Relaxed structures: In0.375Ga0.625As0.8125Sb0.1875/GaAs0.5625Sb0.4375 on InP(001)

Each layer is strained to the substrate's lattice, and an alloy is one quasirandom cell.

A superlattice of the two layers (As35Ga39In9Sb13), relaxed in r2SCAN:
96
Lattice="8.3226 0 0 0 8.3226 0 0 0 35.1936" pbc="T T T"
Ga 0.011 4.087 0.64
Ga 4.169 0.137 0.722
In 8.318 0.063 0.665
Ga 4.155 4.049 0.716
As 2.062 4.037 2.039
As 6.264 4.045 2.052
As 2.171 0.142 2.161
As 6.155 0.143 2.175
In 2.053 6.204 3.507
In 6.279 6.221 3.541
Ga 2.102 2.146 3.613
Ga 6.225 2.134 3.637
As 0.017 2.113 4.955
As 4.147 2.219 5.085
As 0.021 6.228 5.12
Sb 4.148 6.139 5.267
In 0.082 0.061 6.58
In 4.063 0.15 6.705
In 0.005 4.111 6.667
Ga 4.156 4.043 6.784
As 2.15 4.108 8.224
As 6.172 4.096 8.222
As 2.033 0.031 8.338
Sb 6.275 0.017 8.326
Ga 2.033 6.193 9.619
Ga 2.089 2.11 9.696
Ga 6.296 6.092 9.683
Ga 6.222 2.185 9.766
As 0.01 2.2 11.029
As 4.144 2.101 11.147
As 0.016 6.101 11.077
Sb 4.15 6.229 11.203
In 0 0.037 12.499
Ga 4.16 0.131 12.644
Ga 0.016 4.094 12.55
Ga 4.147 4.041 12.656
As 2.135 0.129 14.05
As 6.187 0.129 14.043
As 2.049 4.035 13.975
As 6.272 4.038 13.972
In 2.013 6.212 15.425
In 6.314 6.229 15.437
Ga 2.076 2.119 15.522
Ga 6.245 2.102 15.529
As 0.008 2.097 16.917
As 4.151 2.118 16.948
As 0.01 6.228 17.092
Sb 4.155 6.212 17.122
Ga 0.069 0.056 18.336
Ga 4.069 0.136 18.433
Ga 8.322 4.104 18.414
Ga 4.168 4.027 18.54
As 2.039 0.058 19.825
As 2.046 4.107 19.838
Sb 6.263 0.046 19.876
As 6.281 4.094 19.891
Ga 2.014 6.239 21.142
Ga 2.041 2.087 21.275
Ga 6.337 6.143 21.283
Ga 6.269 2.156 21.421
As 0.049 2.095 22.74
As 4.103 2.1 22.698
As 0.065 6.224 22.667
Sb 4.123 6.227 22.715
Ga 0.106 4.169 24.094
Ga 0.089 8.314 24.071
Ga 4.059 0.116 24.164
Ga 4.046 4.049 24.191
As 2.043 0.031 25.593
Sb 6.268 0.037 25.607
As 2.044 4.131 25.603
Sb 6.268 4.13 25.616
Ga 2.074 6.231 26.93
Ga 1.986 2.094 27.041
Ga 6.238 6.25 27.126
Ga 6.369 2.078 27.238
As 0.074 2.101 28.624
Sb 4.121 2.084 28.613
Sb 0.056 6.237 28.601
Sb 4.098 6.236 28.599
Ga 0.12 0.104 30.06
Ga 0.039 4.074 30.128
Ga 4.14 4.165 30.198
Ga 4.032 8.316 30.169
Sb 6.272 0.009 31.544
As 6.262 4.138 31.523
As 2.039 0.021 31.609
As 2.074 4.147 31.572
Ga 2.096 2.107 32.99
Ga 6.222 2.177 33.02
Ga 6.352 6.13 32.984
Ga 1.991 6.222 32.954
As 0.002 2.179 34.314
As 4.157 2.103 34.414
As 0.014 6.138 34.436
Sb 4.166 6.243 34.461
